Relaxed structures: I4/mcm SrS2(001) on C2/m Ga2O3(100)

1 cell of SrS2(001) on 2 of Ga2O3(100), with [100] along [001]; the film is strained by −0.4% and −4.9% in the plane and +1.9% along its normal. The learned potential PET-MAD placed the film on the substrate, for up to three pairs of terminations. DFT then relaxed up to 6 Å on each side of the interface, with the rest of the substrate held and the rest of the film rigid, and the same atoms of each slab alone.

The interface (32 Ga, 48 O, 20 S and 10 Sr atoms), relaxed in r2SCAN+rVV10:
110
Lattice="0 5.807 0 -6.0793 0 0 0 0 57.6" pbc="T T F"
O -4.562 1.219 7.194
O -1.522 1.219 7.194
O -4.56 4.522 7.212
O -1.52 4.522 7.212
Ga -3.042 5.777 7.471
Ga -0.002 5.777 7.471
Ga -4.56 2.866 8.071
Ga -1.52 2.866 8.071
O -3.04 2.854 9.133
O 0 2.854 9.133
O -3.04 5.8 9.361
O 0 5.8 9.361
Ga -4.559 5.769 10.376
Ga -1.52 5.769 10.376
Ga -3.042 2.958 11.082
Ga -0.002 2.958 11.082
O -4.561 4.153 11.217
O -1.522 4.153 11.217
O -4.561 1.573 11.286
O -1.521 1.573 11.286
O -3.04 2.749 13.105
O 0 2.749 13.105
O -3.04 0.141 13.193
O 0 0.141 13.193
Ga -4.559 1.353 13.273
Ga -1.52 1.353 13.273
Ga -3.04 4.341 14.081
Ga 0 4.341 14.081
O -4.559 4.299 15.12
O -1.52 4.299 15.12
O -4.559 1.485 15.204
O -1.52 1.485 15.204
Ga -3.04 1.442 16.242
Ga 0 1.442 16.242
Ga -4.559 4.431 17.05
Ga -1.52 4.431 17.05
O -3.04 5.643 17.13
O 0 5.643 17.13
O -3.04 3.035 17.218
O 0 3.035 17.218
O -4.559 4.206 19.047
O -1.52 4.206 19.047
O -4.559 1.599 19.135
O -1.52 1.599 19.135
Ga -3.04 2.811 19.215
Ga 0 2.811 19.215
Ga -4.559 5.799 20.022
Ga -1.52 5.799 20.022
O -3.04 2.943 21.145
O 0 2.943 21.145
O -3.04 5.756 21.061
O 0 5.756 21.061
Ga -4.559 2.9 22.184
Ga -1.52 2.9 22.184
Ga -3.04 0.081 22.991
Ga 0 0.081 22.991
O -4.559 1.293 23.071
O -1.52 1.293 23.071
O -4.559 4.492 23.159
O -1.52 4.492 23.159
O -3.039 3.061 25.039
O -3.04 5.664 24.975
O 0 5.665 24.988
O 0 3.07 25.073
Ga -4.553 4.268 25.156
Ga -1.526 4.269 25.156
Ga -3.039 1.459 25.92
Ga 0.001 1.458 25.939
O -4.551 1.432 26.953
O -1.528 1.429 26.953
O -4.533 4.377 27.088
O -1.544 4.383 27.088
Ga -6.078 4.363 28.084
Ga -3.038 4.365 28.174
Ga -1.516 1.449 28.87
Ga -4.561 1.455 28.869
O -6.069 0.154 29.021
O -0.008 2.748 28.988
O -3.038 0.177 29.107
O -3.039 2.733 29.083
S -1.026 1.392 31.553
S -5.047 1.579 31.551
Sr -6.078 4.38 32.64
Sr -3.037 1.469 33.49
S -3.904 3.769 35.021
S -2.169 4.974 35.02
S -5.433 0.633 35.1
S -0.639 2.302 35.102
Sr -3.036 1.468 37.043
Sr -6.076 4.371 37.043
S -0.752 0.743 38.988
S -5.32 2.192 38.987
S -2.28 3.647 38.988
S -3.791 5.095 38.988
Sr -3.036 1.468 40.932
Sr -6.076 4.371 40.933
S -5.32 0.743 42.877
S -0.752 2.191 42.877
S -3.792 3.646 42.877
S -2.281 5.096 42.877
Sr -3.036 1.468 44.822
Sr -6.076 4.371 44.822
S -0.723 0.708 46.743
S -5.347 2.227 46.745
S -2.249 3.678 46.81
S -3.825 5.068 46.802
Sr -3.033 1.461 48.62
Sr -6.073 4.374 48.819
S -5.202 0.877 50.404
S -0.851 2.044 50.389

The strained slab of I4/mcm SrS2(001) alone (20 S and 10 Sr atoms), relaxed in r2SCAN+rVV10:
30
Lattice="0 5.807 0 -6.0793 0 0 0 0 32" pbc="T T F"
S -0.917 0.899 6.53
S -5.189 1.971 6.569
Sr -6.069 4.369 8.078
Sr -3.034 1.457 8.359
S -3.833 3.685 10.134
S -2.228 5.043 10.137
S -5.362 0.684 10.201
S -0.703 2.237 10.195
Sr -3.031 1.459 12.115
Sr -6.071 4.362 12.114
S -0.747 0.734 14.059
S -5.316 2.183 14.059
S -2.275 3.638 14.059
S -3.787 5.085 14.059
Sr -3.031 1.459 16.004
Sr -6.071 4.362 16.004
S -5.315 0.734 17.949
S -0.747 2.182 17.949
S -3.787 3.637 17.949
S -2.276 5.086 17.948
Sr -3.031 1.459 19.894
Sr -6.071 4.362 19.893
S -0.718 0.699 21.815
S -5.343 2.218 21.817
S -2.244 3.668 21.882
S -3.82 5.059 21.874
Sr -3.028 1.452 23.691
Sr -6.068 4.365 23.891
S -5.197 0.868 25.476
S -0.846 2.035 25.46
